Relaxed crystal structures

Tb5Ga2Bi2 (Cmce), relaxed in PBEsol:
{"group": "Cmce", "cell": {"a": 15.386, "b": 7.914, "c": 7.908}, "sites": [["Tb", "4a", 0, 0, 0], ["Tb", "16g", 0.1279, 0.1717, 0.3294], ["Ga", "8f", 0, 0.1233, 0.6223], ["Bi", "8d", 0.2084, 0, 0]]}

Sc5Ga2Bi2 (Cmce), relaxed in PBEsol:
{"group": "Cmce", "cell": {"a": 14.482, "b": 7.443, "c": 7.44}, "sites": [["Sc", "4a", 0, 0, 0], ["Sc", "16g", 0.1241, 0.1683, 0.3308], ["Ga", "8f", 0, 0.1294, 0.6278], ["Bi", "8d", 0.2089, 0, 0]]}
